Relaxed point defects in Ca2Ti2O5Cl2 (I4/mmm)

Each is one defect in a periodic cell, named by the atoms that it adds and removes. Nearby atoms may have rearranged, and its site needn't be the most stable one. Unless it was free, the lattice is the bulk crystal's, which may come from another functional.

Ca in place of one O atom (Ca19Cl18O44Ti18, charge +3, atomic moments summing to 0.7 μB), relaxed in r2SCAN+rVV10:
99
Lattice="11.1678 0 0 0 11.1678 0 5.5839 5.5839 12.1107" pbc="T T T"
O 3.707 0.027 0.022
O 7.57 0.149 0.031
O 7.561 3.581 0.025
O 3.686 3.689 0.022
O 3.707 7.441 0.03
O 7.493 7.444 0.036
O 11.167 7.443 0.016
Ti 3.701 3.709 1.811
Ti 7.4 3.739 1.839
Ti 11.217 3.892 1.765
Ti 3.724 7.449 1.815
Ti 7.491 7.455 1.823
Ti 11.184 7.458 1.805
Ti 11.228 11.024 1.775
Ti 3.728 11.189 1.811
Ti 7.426 11.17 1.845
O 9.437 3.478 2.227
O 9.415 11.412 2.239
O 5.591 3.751 2.317
O 5.619 7.452 2.339
O 5.598 11.162 2.329
O 3.763 1.868 2.401
O 7.438 1.876 2.372
O 1.817 3.61 2.374
O 3.692 5.571 2.354
O 7.544 5.552 2.359
O 11.169 5.618 2.392
O 1.859 7.456 2.373
O 9.338 7.452 2.401
O 3.698 9.339 2.358
O 7.538 9.348 2.355
O 11.165 9.292 2.395
O 1.822 11.295 2.374
Ca 5.588 1.87 3.837
Ca 5.589 5.606 3.795
Ca 5.59 9.3 3.796
Ca 9.255 1.869 3.94
Ca 1.892 5.599 3.862
Ca 9.328 5.612 3.889
Ca 1.896 9.307 3.859
Ca 9.328 9.296 3.886
Ca 1.978 1.867 3.964
Cl 11.175 3.682 4.894
Cl 7.457 3.751 4.913
Cl 7.455 11.153 4.915
Cl 11.177 11.218 4.893
Cl 3.761 3.76 4.973
Cl 3.749 7.452 4.97
Cl 7.441 7.452 4.959
Cl 11.2 7.452 4.994
Cl 3.76 11.144 4.981
Cl 9.321 9.314 7.149
Cl 9.313 13.025 7.138
Cl 5.584 5.57 7.222
Cl 9.32 5.564 7.151
Cl 13.026 5.57 7.207
Cl 5.584 9.307 7.223
Cl 13.026 9.309 7.209
Cl 5.592 13.026 7.171
Cl 13.024 13.024 7.16
Ca 7.463 7.435 8.294
Ca 11.162 7.435 8.324
Ca 14.879 7.437 8.296
Ca 7.463 11.178 8.311
Ca 11.151 11.174 8.332
Ca 14.884 11.165 8.33
Ca 7.459 14.867 8.319
Ca 11.154 14.868 8.336
Ca 14.885 14.88 8.336
O 7.454 5.577 9.764
O 11.163 5.574 9.788
O 14.88 5.612 9.844
O 5.56 7.437 9.783
O 9.306 7.434 9.765
O 13.048 7.438 9.84
O 7.456 9.295 9.751
O 11.16 9.297 9.786
O 14.881 9.261 9.842
O 5.582 11.159 9.782
O 9.302 11.156 9.786
O 13.026 11.162 9.793
O 7.44 13.019 9.779
O 11.17 13.019 9.795
O 14.884 13.019 9.776
O 5.58 14.883 9.792
O 9.303 14.881 9.787
O 13.027 14.88 9.799
Ti 12.992 5.546 10.31
Ti 5.623 5.559 10.271
Ti 9.302 5.575 10.328
Ti 5.624 9.319 10.26
Ti 9.297 9.291 10.325
Ti 12.985 9.332 10.304
Ti 5.582 13.02 10.318
Ti 9.301 13.017 10.338
Ti 13.03 13.02 10.342
O 16.665 5.797 12.088
Ca 14.879 7.456 12.098
O 16.671 9.105 12.08

Ca in place of one Cl atom (Ca19Cl17O45Ti18, charge +1), loosely relaxed in r2SCAN+rVV10:
99
Lattice="11.1678 0 0 0 11.1678 0 5.5839 5.5839 12.1107" pbc="T T T"
O 3.683 3.684 0.018
O 7.483 3.685 0.019
O 3.684 7.484 0.023
O 7.486 7.486 0.022
Ti 3.74 3.742 1.814
Ti 7.438 3.748 1.815
Ti 11.174 3.76 1.755
Ti 3.746 7.439 1.819
Ti 7.442 7.443 1.819
Ti 11.181 7.423 1.756
Ti 3.76 11.174 1.76
Ti 7.424 11.181 1.752
Ti 11.178 11.175 1.861
O 11.18 1.919 2.23
O 11.181 9.266 2.231
O 1.918 11.179 2.235
O 9.265 11.179 2.227
O 3.768 1.878 2.309
O 7.419 1.878 2.306
O 1.878 3.768 2.309
O 9.31 3.768 2.305
O 1.877 7.42 2.312
O 9.309 7.417 2.304
O 3.767 9.31 2.312
O 7.418 9.309 2.304
O 5.592 3.748 2.379
O 3.747 5.593 2.382
O 7.439 5.593 2.387
O 11.178 5.591 2.391
O 5.592 7.439 2.389
O 5.593 11.177 2.391
Ca 1.889 1.89 3.609
Ca 9.297 1.891 3.601
Ca 1.891 9.297 3.61
Ca 9.296 9.296 3.597
Ca 5.593 1.866 3.799
Ca 1.865 5.591 3.801
Ca 5.592 5.591 3.85
Ca 9.32 5.592 3.799
Ca 5.595 9.321 3.802
Cl 11.171 3.608 4.935
Cl 11.171 7.569 4.929
Cl 3.615 11.175 4.933
Cl 7.576 11.175 4.931
Cl 3.688 3.688 4.959
Cl 7.492 3.686 4.957
Cl 3.686 7.493 4.96
Cl 7.495 7.494 4.958
Ca 11.149 11.166 5.922
Cl 5.58 5.579 7.089
Cl 9.322 5.579 7.118
Cl 12.998 5.579 7.115
Cl 5.58 9.323 7.116
Cl 12.904 9.423 7.147
Cl 5.58 12.999 7.116
Cl 9.416 9.418 7.153
Cl 9.412 12.916 7.157
Cl 12.911 12.912 7.152
Ca 7.413 7.414 8.296
Ca 11.156 7.425 8.337
Ca 14.902 7.416 8.29
Ca 7.423 11.159 8.338
Ca 14.89 11.16 8.337
Ca 7.415 14.903 8.294
Ca 11.157 14.892 8.34
Ca 14.901 14.902 8.288
Ca 11.159 11.161 8.803
O 7.436 5.573 9.738
O 11.156 5.574 9.725
O 14.876 5.573 9.728
O 5.571 7.437 9.736
O 9.282 7.436 9.719
O 13.033 7.438 9.711
O 7.435 9.283 9.717
O 14.879 9.284 9.713
O 5.572 11.158 9.725
O 7.437 13.034 9.715
O 14.879 13.034 9.712
O 5.571 14.877 9.73
O 9.282 14.88 9.718
O 13.033 14.881 9.711
O 11.159 9.248 9.882
O 9.247 11.16 9.884
O 13.069 11.161 9.89
O 11.159 13.07 9.893
Ti 5.57 5.572 10.331
Ti 9.29 5.574 10.284
Ti 13.024 5.577 10.277
Ti 5.573 9.291 10.282
Ti 5.576 13.025 10.279
Ti 9.258 9.259 10.353
Ti 13.059 9.26 10.353
Ti 9.259 13.06 10.357
Ti 13.062 13.063 10.356
O 9.374 5.576 12.066
O 12.958 5.589 12.059
O 16.741 5.582 12.094
O 5.579 9.378 12.063
O 5.592 12.96 12.062

Ca in place of one Cl atom (Ca19Cl17O45Ti18, charge +3), loosely relaxed in r2SCAN+rVV10:
99
Lattice="11.1678 0 0 0 11.1678 0 5.5839 5.5839 12.1107" pbc="T T T"
O 3.694 3.69 0.015
O 3.694 7.475 0.019
O 0.02 11.167 0.014
O 3.676 11.169 0.028
Ti 3.746 3.749 1.8
Ti 11.189 3.748 1.783
Ti 7.419 3.759 1.762
Ti 3.748 7.432 1.804
Ti 7.418 7.42 1.764
Ti 11.191 7.439 1.786
Ti 3.744 11.174 1.821
Ti 7.438 11.175 1.762
Ti 11.192 11.176 1.801
O 3.756 1.874 2.336
O 7.424 1.876 2.279
O 1.878 3.748 2.335
O 9.307 3.772 2.258
O 7.429 5.59 2.344
O 11.19 5.591 2.348
O 1.88 7.437 2.34
O 9.307 7.412 2.257
O 3.756 9.309 2.338
O 7.424 9.306 2.279
O 11.189 1.85 2.437
O 5.589 3.742 2.359
O 3.738 5.59 2.375
O 5.589 7.44 2.367
O 11.188 9.333 2.444
O 5.61 11.175 2.375
O 9.344 11.174 2.409
O 1.854 11.175 2.483
Ca 9.218 1.997 3.586
Ca 9.217 9.183 3.591
Ca 1.97 1.959 3.72
Ca 1.969 9.225 3.725
Ca 5.605 1.883 3.795
Ca 1.871 5.59 3.815
Ca 5.592 5.589 3.838
Ca 9.302 5.59 3.769
Ca 5.605 9.299 3.799
Cl 11.117 3.633 4.93
Cl 7.475 3.71 4.945
Cl 7.476 7.466 4.949
Cl 11.118 7.534 4.928
Cl 3.737 11.176 4.942
Cl 3.719 3.715 4.994
Cl 3.718 7.461 4.997
Cl 7.764 11.176 4.979
Ca 10.819 11.175 5.769
Cl 12.742 9.535 6.937
Cl 12.744 12.809 6.949
Cl 5.598 5.578 7.119
Cl 9.305 5.578 7.144
Cl 12.984 5.579 7.109
Cl 5.61 9.325 7.113
Cl 5.61 13.003 7.116
Cl 9.397 9.418 7.158
Cl 9.396 12.917 7.169
Ca 7.413 7.413 8.313
Ca 11.148 7.407 8.345
Ca 14.91 7.41 8.262
Ca 14.901 11.164 8.297
Ca 7.414 14.908 8.314
Ca 14.91 14.913 8.264
Ca 7.395 11.161 8.384
Ca 11.148 14.918 8.35
Ca 11.16 11.163 8.759
O 14.888 5.578 9.736
O 5.564 7.43 9.748
O 9.277 7.431 9.741
O 13.039 7.436 9.677
O 7.422 9.281 9.742
O 14.88 9.281 9.664
O 7.422 13.04 9.744
O 14.881 13.045 9.669
O 9.278 14.892 9.746
O 13.041 14.891 9.682
O 7.426 5.576 9.77
O 11.155 5.579 9.8
O 11.164 9.25 9.842
O 5.552 11.161 9.79
O 13.076 11.164 9.816
O 5.565 14.892 9.751
O 9.25 11.162 9.87
O 11.165 13.074 9.852
Ti 5.572 5.577 10.316
Ti 9.281 5.577 10.332
Ti 13.037 5.58 10.281
Ti 5.566 9.284 10.3
Ti 9.263 9.262 10.349
Ti 13.063 9.264 10.312
Ti 5.566 13.039 10.302
Ti 13.063 13.065 10.315
Ti 9.262 13.061 10.352
O 13.057 5.587 12.085
O 5.591 9.268 12.104
O 13.055 9.283 12.091
O 5.592 13.07 12.106
O 13.055 13.054 12.093

Ca in place of one Cl atom (Ca19Cl17O45Ti18, charge +2, atomic moments summing to 0.3 μB), loosely relaxed in r2SCAN+rVV10:
99
Lattice="11.1678 0 0 0 11.1678 0 5.5839 5.5839 12.1107" pbc="T T T"
O 3.678 3.679 0.016
O 7.487 3.681 0.017
O 3.681 7.487 0.019
O 7.49 7.491 0.019
Ti 3.744 3.745 1.806
Ti 7.437 3.75 1.808
Ti 11.175 3.754 1.762
Ti 3.748 7.438 1.81
Ti 7.439 7.44 1.811
Ti 11.179 7.433 1.761
Ti 3.754 11.176 1.764
Ti 7.432 11.179 1.759
Ti 11.178 11.177 1.772
O 3.762 1.873 2.308
O 7.426 1.874 2.306
O 11.178 1.883 2.293
O 1.873 3.762 2.308
O 9.314 3.763 2.306
O 1.873 7.427 2.309
O 9.314 7.424 2.303
O 3.763 9.314 2.309
O 7.424 9.314 2.304
O 11.178 9.304 2.294
O 1.883 11.177 2.295
O 9.304 11.178 2.293
O 5.592 3.744 2.369
O 3.743 5.593 2.371
O 7.443 5.593 2.377
O 11.178 5.594 2.37
O 5.593 7.443 2.378
O 5.594 11.178 2.371
Ca 1.917 1.917 3.62
Ca 9.268 1.919 3.616
Ca 1.918 9.269 3.622
Ca 9.267 9.267 3.615
Ca 5.593 1.868 3.796
Ca 1.868 5.592 3.798
Ca 5.591 5.591 3.843
Ca 9.318 5.593 3.797
Ca 5.594 9.319 3.799
Cl 11.172 3.595 4.93
Cl 11.172 7.583 4.926
Cl 3.599 11.175 4.929
Cl 7.587 11.175 4.927
Cl 3.693 3.694 4.956
Cl 7.486 3.692 4.955
Cl 3.691 7.486 4.957
Cl 7.488 7.488 4.956
Ca 11.151 11.163 5.946
Cl 5.578 5.578 7.096
Cl 9.327 5.578 7.114
Cl 12.993 5.579 7.112
Cl 5.579 9.328 7.113
Cl 9.429 9.431 7.135
Cl 12.894 9.433 7.132
Cl 9.426 12.9 7.139
Cl 12.897 12.899 7.135
Cl 5.579 12.994 7.113
Ca 7.416 7.418 8.278
Ca 11.156 7.419 8.342
Ca 14.898 7.419 8.276
Ca 7.417 11.158 8.344
Ca 14.896 11.159 8.342
Ca 7.417 14.899 8.278
Ca 11.157 14.897 8.343
Ca 14.898 14.9 8.275
Ca 11.159 11.161 8.822
O 7.43 5.574 9.727
O 14.883 5.574 9.723
O 5.572 7.431 9.726
O 9.277 7.432 9.713
O 13.036 7.433 9.709
O 7.431 9.279 9.713
O 14.883 9.279 9.71
O 7.431 13.037 9.712
O 14.883 13.038 9.708
O 5.572 14.884 9.724
O 9.277 14.885 9.713
O 13.036 14.885 9.707
O 11.156 5.573 9.752
O 5.571 11.158 9.752
O 11.159 9.242 9.884
O 9.241 11.16 9.885
O 13.074 11.161 9.892
O 11.159 13.076 9.893
Ti 5.572 5.574 10.292
Ti 9.285 5.574 10.286
Ti 13.029 5.576 10.281
Ti 5.573 9.286 10.285
Ti 5.574 13.03 10.282
Ti 9.255 9.256 10.351
Ti 13.062 9.257 10.351
Ti 9.255 13.063 10.353
Ti 13.064 13.065 10.353
O 5.581 5.584 12.083
O 9.327 5.583 12.079
O 13.005 5.585 12.074
O 5.583 9.329 12.077
O 5.586 13.007 12.076

Ca in place of one Ti atom (Ca19Cl18O45Ti17, charge -2), loosely relaxed in r2SCAN+rVV10:
99
Lattice="11.1678 0 0 0 11.1678 0 5.5839 5.5839 12.1107" pbc="T T T"
Ca 11.176 11.177 1.73
Ti 3.746 3.747 1.8
Ti 7.441 3.748 1.804
Ti 11.178 3.744 1.817
Ti 3.748 7.441 1.804
Ti 7.443 7.443 1.807
Ti 11.181 7.434 1.819
Ti 3.744 11.178 1.819
Ti 7.434 11.181 1.821
O 3.782 1.912 2.329
O 7.403 1.915 2.337
O 1.912 3.781 2.329
O 9.276 3.783 2.335
O 1.915 7.403 2.338
O 9.279 7.406 2.338
O 3.784 9.275 2.334
O 7.406 9.278 2.337
O 5.593 3.763 2.389
O 3.764 5.593 2.388
O 7.426 5.595 2.392
O 11.179 5.59 2.436
O 5.595 7.426 2.392
O 5.59 11.178 2.435
O 11.18 2.082 2.53
O 11.181 9.102 2.522
O 2.082 11.18 2.528
O 9.102 11.181 2.521
Ca 1.9 1.897 3.801
Ca 5.59 1.876 3.808
Ca 9.291 1.896 3.801
Ca 1.879 5.589 3.807
Ca 5.593 5.593 3.819
Ca 9.311 5.591 3.81
Ca 1.897 9.294 3.8
Ca 5.592 9.311 3.809
Ca 9.294 9.296 3.798
Cl 3.729 3.728 4.99
Cl 7.449 3.729 4.992
Cl 11.174 3.75 5.038
Cl 11.175 7.428 5.036
Cl 3.727 7.451 4.991
Cl 7.451 7.453 4.993
Cl 3.751 11.172 5.039
Cl 7.425 11.172 5.037
Cl 11.174 11.175 4.97
Cl 5.579 5.579 7.124
Cl 9.312 5.579 7.146
Cl 13.018 5.58 7.149
Cl 5.579 9.31 7.147
Cl 5.579 13.015 7.147
Cl 9.311 9.31 7.162
Cl 13.016 9.309 7.164
Cl 9.313 13.014 7.163
Cl 13.012 13.012 7.164
Ca 11.159 7.43 8.316
Ca 7.464 7.464 8.271
Ca 14.854 7.463 8.275
Ca 7.431 11.159 8.314
Ca 11.16 11.158 8.306
Ca 14.886 11.159 8.316
Ca 7.464 14.852 8.271
Ca 11.16 14.886 8.316
Ca 14.852 14.852 8.273
O 7.494 5.573 9.613
O 14.826 5.571 9.624
O 5.575 7.49 9.619
O 5.573 14.823 9.618
O 11.158 9.303 9.741
O 5.573 11.157 9.75
O 9.304 11.157 9.741
O 13.011 11.157 9.742
O 11.158 13.01 9.742
O 11.157 5.572 9.751
O 9.306 7.447 9.76
O 13.008 7.446 9.76
O 7.447 9.307 9.759
O 14.868 9.306 9.762
O 7.447 13.007 9.759
O 14.867 13.007 9.762
O 9.308 14.867 9.761
O 13.008 14.867 9.762
Ti 5.58 5.573 10.087
Ti 9.283 5.573 10.301
Ti 13.035 5.572 10.301
Ti 5.575 9.281 10.3
Ti 9.301 9.3 10.304
Ti 13.014 9.3 10.307
Ti 5.574 13.033 10.3
Ti 9.301 13.013 10.307
Ti 13.014 13.013 10.309
O 5.606 5.583 11.75
O 9.248 5.583 12.096
O 13.079 5.585 12.096
O 5.583 9.249 12.095
O 9.339 9.338 12.098
O 12.997 9.339 12.101
O 9.339 12.997 12.101
O 12.998 12.997 12.104
O 5.585 13.079 12.096

Ca in place of one Ti atom (Ca19Cl18O45Ti17, charge -1, atomic moments summing to 0.9 μB), loosely relaxed in r2SCAN+rVV10:
99
Lattice="11.1678 0 0 0 11.1678 0 5.5839 5.5839 12.1107" pbc="T T T"
Ca 11.176 11.177 1.721
Ti 3.744 3.743 1.789
Ti 7.444 3.746 1.791
Ti 11.178 3.751 1.809
Ti 3.746 7.444 1.791
Ti 7.448 7.448 1.793
Ti 11.182 7.426 1.809
Ti 3.752 11.178 1.809
Ti 7.426 11.182 1.809
O 3.79 1.916 2.332
O 7.396 1.919 2.338
O 1.916 3.79 2.333
O 9.273 3.792 2.336
O 1.92 7.396 2.338
O 9.276 7.397 2.338
O 3.792 9.273 2.335
O 7.398 9.276 2.339
O 5.594 3.772 2.388
O 3.773 5.594 2.388
O 7.42 5.596 2.389
O 11.18 5.589 2.441
O 5.596 7.419 2.389
O 5.59 11.179 2.442
O 11.18 2.09 2.524
O 11.181 9.093 2.516
O 2.09 11.179 2.524
O 9.093 11.181 2.516
Ca 1.891 1.891 3.83
Ca 9.299 1.89 3.831
Ca 1.891 9.297 3.831
Ca 9.301 9.3 3.826
Ca 5.59 1.872 3.859
Ca 1.872 5.59 3.858
Ca 5.595 5.595 3.883
Ca 9.318 5.593 3.86
Ca 5.593 9.317 3.859
Cl 3.725 3.726 4.983
Cl 7.453 3.726 4.984
Cl 11.174 3.747 5.037
Cl 11.174 7.431 5.034
Cl 3.726 7.453 4.984
Cl 7.455 7.456 4.985
Cl 3.746 11.172 5.036
Cl 7.431 11.173 5.034
Cl 11.174 11.173 4.957
Cl 5.579 5.579 7.108
Cl 9.313 5.58 7.132
Cl 13.017 5.579 7.134
Cl 5.579 9.311 7.133
Cl 5.58 13.014 7.133
Cl 9.311 9.31 7.151
Cl 13.015 9.311 7.153
Cl 9.312 13.013 7.152
Cl 13.013 13.01 7.153
Ca 11.159 7.429 8.314
Ca 7.462 7.461 8.269
Ca 14.855 7.461 8.272
Ca 7.43 11.158 8.314
Ca 11.159 11.158 8.304
Ca 14.888 11.158 8.315
Ca 7.463 14.854 8.269
Ca 11.159 14.887 8.314
Ca 14.853 14.853 8.27
O 7.495 5.573 9.612
O 14.824 5.571 9.618
O 5.574 7.493 9.616
O 5.573 14.821 9.614
O 11.157 5.572 9.747
O 11.158 9.303 9.739
O 5.573 11.156 9.747
O 9.304 11.157 9.739
O 13.01 11.157 9.739
O 11.158 13.01 9.739
O 9.306 7.447 9.757
O 13.008 7.446 9.758
O 7.447 9.306 9.758
O 14.868 9.306 9.76
O 7.447 13.007 9.757
O 14.867 13.007 9.76
O 9.307 14.867 9.76
O 13.008 14.866 9.759
Ti 5.579 5.573 10.082
Ti 9.282 5.573 10.296
Ti 13.035 5.572 10.295
Ti 5.575 9.281 10.296
Ti 9.301 9.3 10.298
Ti 13.015 9.299 10.3
Ti 5.574 13.033 10.295
Ti 9.301 13.014 10.3
Ti 13.014 13.013 10.301
O 5.599 5.582 11.745
O 9.253 5.583 12.098
O 13.074 5.584 12.098
O 5.584 9.253 12.099
O 9.335 9.334 12.1
O 13 9.336 12.102
O 9.336 12.999 12.102
O 13.001 13.001 12.104
O 5.585 13.074 12.097

Ti in place of one O atom (Ca18Cl18O44Ti19, charge +2, atomic moments summing to 1.8 μB), loosely relaxed in r2SCAN+rVV10:
99
Lattice="11.1678 0 0 0 11.1678 0 5.5839 5.5839 12.1107" pbc="T T T"
O 3.73 0.04 0.018
O 10.894 0.345 0.003
O 10.886 3.372 0.008
O 3.73 3.683 0.019
O 3.713 7.445 0.024
O 7.484 7.444 0.015
O 11.156 7.446 0.022
Ti 9.411 1.874 1.055
Ti 3.753 3.711 1.803
Ti 7.429 3.777 1.785
Ti 11.262 3.815 1.759
Ti 3.734 7.453 1.812
Ti 7.485 7.454 1.802
Ti 11.182 7.453 1.812
Ti 7.427 11.127 1.783
Ti 11.265 11.09 1.759
Ti 3.754 11.193 1.803
O 7.561 1.869 2.266
O 1.856 3.618 2.338
O 9.384 3.558 2.315
O 5.621 3.725 2.32
O 3.719 5.567 2.349
O 7.519 5.584 2.339
O 5.61 7.457 2.344
O 7.521 9.324 2.339
O 5.619 11.184 2.322
O 1.855 11.292 2.345
O 9.386 11.353 2.309
O 3.781 1.87 2.391
O 11.178 5.6 2.354
O 1.879 7.456 2.377
O 9.337 7.454 2.373
O 3.716 9.344 2.351
O 11.178 9.309 2.357
Ca 5.623 1.87 3.799
Ca 1.894 5.598 3.828
Ca 5.601 5.606 3.798
Ca 9.34 5.594 3.821
Ca 1.894 9.308 3.832
Ca 5.599 9.303 3.8
Ca 9.342 9.313 3.82
Ca 1.983 1.87 3.927
Ca 9.273 13.036 4.071
Cl 3.768 3.743 4.946
Cl 7.454 3.739 4.914
Cl 11.193 3.681 4.867
Cl 7.468 7.454 4.932
Cl 3.769 11.164 4.949
Cl 7.455 11.164 4.915
Cl 11.193 11.223 4.87
Cl 3.748 7.452 4.96
Cl 11.179 7.452 4.96
Cl 12.997 5.548 7.134
Cl 5.608 9.331 7.15
Cl 12.997 9.331 7.133
Cl 5.608 5.551 7.153
Cl 9.296 5.553 7.166
Cl 9.297 9.325 7.167
Cl 5.598 13.023 7.189
Cl 9.299 13.022 7.152
Cl 13.007 13.024 7.152
Ca 14.872 7.437 8.218
Ca 7.439 7.436 8.307
Ca 11.15 7.436 8.304
Ca 14.881 11.164 8.317
Ca 14.881 14.877 8.319
Ca 7.424 11.152 8.376
Ca 11.153 11.156 8.359
Ca 7.423 14.889 8.377
Ca 11.152 14.881 8.359
O 14.875 5.594 9.7
O 5.554 7.439 9.674
O 9.296 7.435 9.746
O 13.025 7.437 9.707
O 14.875 9.281 9.699
O 7.417 5.594 9.828
O 11.162 5.582 9.796
O 7.417 9.278 9.827
O 11.164 9.287 9.8
O 5.556 11.138 9.839
O 9.288 11.152 9.79
O 13.025 11.151 9.793
O 7.424 13.019 9.789
O 11.155 13.018 9.785
O 14.877 13.019 9.756
O 5.555 14.904 9.837
O 9.287 14.885 9.791
O 13.025 14.887 9.793
Ti 5.531 5.621 10.299
Ti 9.289 5.586 10.319
Ti 13.03 5.593 10.285
Ti 5.532 9.257 10.301
Ti 9.291 9.285 10.32
Ti 13.033 9.279 10.289
Ti 5.564 13.022 10.329
Ti 9.294 13.019 10.33
Ti 13.029 13.019 10.319
O 13.236 5.745 12.098
O 13.252 9.134 12.103

Ti in place of one O atom (Ca18Cl18O44Ti19, charge +4, atomic moments summing to 1.7 μB), loosely relaxed in r2SCAN+rVV10:
99
Lattice="11.1678 0 0 0 11.1678 0 5.5839 5.5839 12.1107" pbc="T T T"
O 3.659 0.057 0.04
O 10.806 0.434 0
O 3.624 3.665 0.014
O 3.695 7.438 0.033
O 11.129 7.413 0.003
O 7.744 0.241 0.065
O 7.815 3.364 0.062
O 7.522 7.433 0.059
Ti 9.117 1.624 0.893
Ti 11.272 3.931 1.658
Ti 11.232 10.984 1.703
Ti 3.658 3.685 1.782
Ti 7.357 3.722 1.816
Ti 3.7 7.432 1.804
Ti 7.502 7.413 1.828
Ti 11.162 7.425 1.773
Ti 3.674 11.198 1.808
Ti 7.339 11.087 1.87
O 9.647 3.149 2.146
O 5.587 3.716 2.236
O 7.53 1.855 2.333
O 3.656 5.523 2.339
O 7.618 5.49 2.338
O 5.608 7.41 2.328
O 3.651 9.334 2.341
O 11.152 9.278 2.304
O 5.559 11.164 2.313
O 1.745 11.365 2.34
O 9.483 11.447 2.331
O 3.74 1.864 2.427
O 1.758 3.533 2.368
O 11.106 5.58 2.371
O 1.825 7.419 2.366
O 9.339 7.443 2.43
O 7.538 9.309 2.36
Ca 5.573 1.858 3.838
Ca 5.566 5.588 3.784
Ca 5.55 9.262 3.808
Ca 1.865 5.577 3.872
Ca 1.871 9.288 3.861
Ca 9.334 9.282 3.905
Ca 9.341 5.644 3.981
Ca 1.975 13.036 4.056
Ca 9.256 13.016 4.165
Cl 7.438 3.763 4.838
Cl 11.171 3.699 4.899
Cl 3.77 3.761 4.945
Cl 3.726 7.429 4.935
Cl 7.427 7.441 4.934
Cl 3.753 11.137 4.943
Cl 7.418 11.129 4.873
Cl 11.2 11.195 4.877
Cl 11.208 7.461 4.978
Cl 13 5.554 7.146
Cl 5.595 9.325 7.136
Cl 9.347 9.34 7.126
Cl 13.006 9.343 7.138
Cl 9.312 13.047 7.142
Cl 5.607 13.069 7.14
Cl 5.612 5.563 7.151
Cl 9.318 5.558 7.151
Cl 13.017 13.042 7.156
Ca 14.878 7.456 8.207
Ca 7.466 7.449 8.264
Ca 11.179 7.454 8.333
Ca 7.465 11.196 8.293
Ca 14.879 11.186 8.291
Ca 14.889 14.903 8.326
Ca 11.191 11.161 8.393
Ca 7.432 14.916 8.381
Ca 11.179 14.905 8.392
O 14.881 5.621 9.712
O 9.307 7.446 9.738
O 5.577 7.468 9.663
O 13.055 7.452 9.734
O 7.468 9.312 9.698
O 14.891 9.304 9.705
O 5.583 11.194 9.709
O 14.88 13.035 9.746
O 7.426 5.614 9.834
O 9.31 11.172 9.782
O 7.444 13.042 9.778
O 11.181 13.039 9.806
O 5.564 14.929 9.85
O 9.306 14.91 9.798
O 11.187 5.61 9.857
O 11.195 9.295 9.863
O 13.047 11.156 9.859
O 13.049 14.916 9.855
Ti 5.629 9.362 10.18
Ti 9.284 5.603 10.33
Ti 13.04 5.594 10.33
Ti 5.533 5.686 10.274
Ti 9.321 9.296 10.302
Ti 13.105 9.261 10.334
Ti 9.299 13.028 10.33
Ti 5.57 13.065 10.293
Ti 13.044 13.014 10.351
O 5.641 9.352 11.994

Ti in place of one O atom (Ca18Cl18O44Ti19, charge +6), loosely relaxed in r2SCAN+rVV10:
99
Lattice="11.1678 0 0 0 11.1678 0 5.5839 5.5839 12.1107" pbc="T T T"
O 3.616 0.082 0.031
O 3.618 3.648 0.031
O 3.69 7.446 0.043
O 11.101 7.443 0.022
O 7.929 0.459 0.103
O 7.932 3.267 0.101
O 7.561 7.443 0.082
Ti 9.329 1.868 0.689
Ti 11.274 3.953 1.608
Ti 11.275 10.955 1.619
Ti 3.66 3.69 1.786
Ti 7.351 3.728 1.849
Ti 7.517 7.45 1.839
Ti 3.697 7.455 1.805
Ti 11.149 7.454 1.782
Ti 3.661 11.215 1.786
Ti 7.355 11.169 1.847
O 9.693 3.148 2.172
O 5.599 3.718 2.208
O 5.599 11.185 2.205
O 9.687 11.752 2.175
O 1.719 3.516 2.297
O 3.65 5.536 2.33
O 7.633 5.489 2.315
O 11.098 5.582 2.293
O 5.632 7.454 2.321
O 11.099 9.324 2.297
O 3.65 9.371 2.335
O 7.631 9.409 2.317
O 1.722 11.392 2.306
O 3.743 1.869 2.432
O 7.581 1.867 2.359
O 1.81 7.455 2.362
O 9.341 7.453 2.474
Ca 5.557 5.619 3.788
Ca 5.557 9.286 3.789
Ca 5.56 1.867 3.874
Ca 1.874 5.607 3.887
Ca 1.876 9.295 3.894
Ca 9.339 5.665 4.013
Ca 9.339 9.236 4.016
Ca 1.967 13.038 4.072
Ca 9.297 13.038 4.192
Cl 7.44 3.757 4.784
Cl 7.44 11.147 4.789
Cl 11.182 3.715 4.875
Cl 3.763 3.764 4.915
Cl 3.738 7.453 4.933
Cl 7.402 7.453 4.932
Cl 3.764 11.14 4.918
Cl 11.181 11.187 4.877
Cl 11.223 7.452 4.983
Cl 5.61 5.518 7.156
Cl 9.317 5.539 7.156
Cl 12.987 5.532 7.153
Cl 9.317 9.339 7.154
Cl 12.987 9.349 7.153
Cl 5.61 9.359 7.155
Cl 5.607 13.021 7.161
Cl 9.299 13.024 7.162
Cl 13.003 13.023 7.167
Ca 14.853 7.435 8.134
Ca 7.466 7.437 8.243
Ca 11.173 7.436 8.33
Ca 14.868 11.169 8.311
Ca 14.867 14.875 8.315
Ca 7.438 11.163 8.37
Ca 11.18 11.155 8.41
Ca 7.438 14.879 8.375
Ca 11.18 14.891 8.416
O 5.549 7.436 9.582
O 14.865 5.616 9.689
O 9.304 7.438 9.727
O 13.054 7.438 9.74
O 14.866 9.258 9.68
O 14.872 13.02 9.746
O 7.414 5.607 9.821
O 7.416 9.267 9.817
O 9.299 11.144 9.808
O 7.423 13.019 9.806
O 11.184 13.021 9.835
O 9.3 14.899 9.818
O 11.201 5.605 9.908
O 11.202 9.271 9.905
O 5.548 11.125 9.855
O 13.052 11.124 9.915
O 5.548 14.916 9.857
O 13.053 14.922 9.921
Ti 5.543 5.636 10.207
Ti 5.544 9.237 10.201
Ti 9.289 5.599 10.32
Ti 13.07 5.621 10.348
Ti 9.292 9.278 10.318
Ti 13.071 9.26 10.34
Ti 5.558 13.021 10.307
Ti 9.298 13.02 10.338
Ti 13.048 13.023 10.373
O 16.379 8.793 12.049
O 16.384 6.091 12.052
